Relaxed structures from a DFT study of the etch step (*Ge)2GeF2 + HF(g) + NH3(g) → (*Ge)GeF3 + *GeH + NH3(g) (HF breaking the Ge-Ge back bond, with NH3 as the proton's relay; once the site has reacted with 1 HF) on Ge(111), with one H on each top Ge atom

They can include metastable forms, forms that only their symmetry keeps from distorting, and reference structures, such as a clean host or a free molecule. Many lattices were held, and may come from another functional. Learned potentials proposed many of the starting structures, and made any amorphous part.

A slab (3 F, 54 Ge and 19 H atoms), relaxed in r2SCAN+rVV10 with the first 27 atoms held:
76
Lattice="11.9997 0 0 -5.9999 10.3921 0 0 0 27.5" pbc="T T F"
H 0 0 6
H 4 0 6
H 8 0 6
H -2 3.464 6
H 2 3.464 6
H 6 3.464 6
H -4 6.928 6
H 0 6.928 6
H 4 6.928 6
Ge 0 0 7.541
Ge 4 0 7.541
Ge 8 0 7.541
Ge -2 3.464 7.541
Ge 2 3.464 7.541
Ge 6 3.464 7.541
Ge -4 6.928 7.541
Ge 0 6.928 7.541
Ge 4 6.928 7.541
Ge 0 2.309 8.358
Ge 4 2.309 8.358
Ge 8 2.309 8.358
Ge -2 5.773 8.358
Ge 2 5.773 8.358
Ge 6 5.773 8.358
Ge -4 9.237 8.358
Ge 0 9.237 8.358
Ge 4 9.237 8.358
Ge 0.008 2.313 10.794
Ge 4.002 2.287 10.777
Ge 8.01 2.315 10.794
Ge 5.997 5.746 10.814
Ge -1.992 5.772 10.798
Ge 2.007 5.776 10.794
Ge -4.044 9.208 10.837
Ge 3.977 9.241 10.807
Ge -0.034 9.253 10.763
Ge 2.005 1.146 11.603
Ge 6.013 1.155 11.597
Ge 10.012 1.161 11.616
Ge 0.015 4.621 11.617
Ge 3.999 4.58 11.601
Ge 8.015 4.619 11.635
Ge -2.003 8.082 11.61
Ge 1.95 8.106 11.554
Ge 5.927 8.036 11.716
Ge 2.088 1.206 14.034
Ge 6.069 1.159 14.029
Ge 4.084 4.499 14.03
Ge -1.883 8.102 14.045
Ge 1.98 8.171 13.963
Ge 10.048 1.183 14.057
Ge 0.057 4.636 14.062
Ge 8.046 4.635 14.081
H 3.318 7.488 14.226
Ge 6.184 8.194 14.219
H 4.131 5.982 14.445
Ge 4.071 0.02 14.832
Ge 8.054 0.023 14.838
Ge 0.095 0.143 14.883
Ge 6.082 3.424 14.869
Ge -1.943 3.489 14.855
Ge 2.054 3.489 14.862
Ge -3.827 6.939 14.887
Ge 0.102 6.941 14.85
Ge 4.992 7.364 16.227
H 4.062 0.02 16.38
H 0.096 0.223 16.424
H 6.07 3.319 16.405
H -1.942 3.472 16.403
H 2.055 3.456 16.408
H -3.794 6.921 16.433
H 0.099 6.97 16.394
H 2.027 10.378 16.382
F 3.313 7.43 16.684
F 5.428 5.761 16.755
F 5.7 8.307 17.506

A slab (3 F, 54 Ge and 19 H atoms), relaxed in r2SCAN+rVV10 with the first 27 atoms held:
76
Lattice="11.9997 0 0 -5.9999 10.3921 0 0 0 27.5" pbc="T T F"
H 0 0 6
H 4 0 6
H 8 0 6
H -2 3.464 6
H 2 3.464 6
H 6 3.464 6
H -4 6.928 6
H 0 6.928 6
H 4 6.928 6
Ge 0 0 7.541
Ge 4 0 7.541
Ge 8 0 7.541
Ge -2 3.464 7.541
Ge 2 3.464 7.541
Ge 6 3.464 7.541
Ge -4 6.928 7.541
Ge 0 6.928 7.541
Ge 4 6.928 7.541
Ge 0 2.309 8.358
Ge 4 2.309 8.358
Ge 8 2.309 8.358
Ge -2 5.773 8.358
Ge 2 5.773 8.358
Ge 6 5.773 8.358
Ge -4 9.237 8.358
Ge 0 9.237 8.358
Ge 4 9.237 8.358
Ge -0.008 2.316 10.792
Ge 4.001 2.281 10.77
Ge 7.993 2.316 10.795
Ge 2.008 5.749 10.808
Ge -2.006 5.776 10.794
Ge 5.995 5.777 10.792
Ge 0.049 9.213 10.837
Ge 4.029 9.246 10.808
Ge -3.972 9.252 10.769
Ge 6 1.15 11.608
Ge 1.993 1.16 11.598
Ge 9.992 1.165 11.619
Ge -0.01 4.623 11.621
Ge 4.008 4.573 11.576
Ge 7.991 4.626 11.617
Ge -1.992 8.087 11.606
Ge 6.046 8.101 11.577
Ge 2.083 8.038 11.708
Ge 1.947 1.186 14.032
Ge 5.92 1.227 14.041
Ge 3.928 4.53 13.994
Ge -2.094 8.119 14.039
Ge 6.049 8.189 13.993
Ge 9.96 1.185 14.06
Ge -0.045 4.64 14.061
Ge 7.954 4.648 14.06
Ge 1.82 8.191 14.211
H 3.873 6.025 14.332
H 4.741 7.481 14.341
Ge 3.942 0.035 14.833
Ge -0.03 0.052 14.85
Ge 9.953 3.493 14.849
Ge 7.909 0.143 14.877
Ge 1.939 3.464 14.852
Ge 5.946 3.517 14.852
Ge -0.163 6.938 14.876
Ge 7.936 6.953 14.851
Ge 3.036 7.496 16.249
H 3.957 0.023 16.381
H 0.025 0.054 16.39
H 7.925 0.192 16.421
H 1.967 3.418 16.392
H 5.936 3.495 16.397
H 9.966 3.485 16.397
H -0.202 6.9 16.42
H 7.948 6.973 16.395
F 3.217 5.843 16.765
F 4.548 8.188 16.766
F 1.979 8.095 17.496
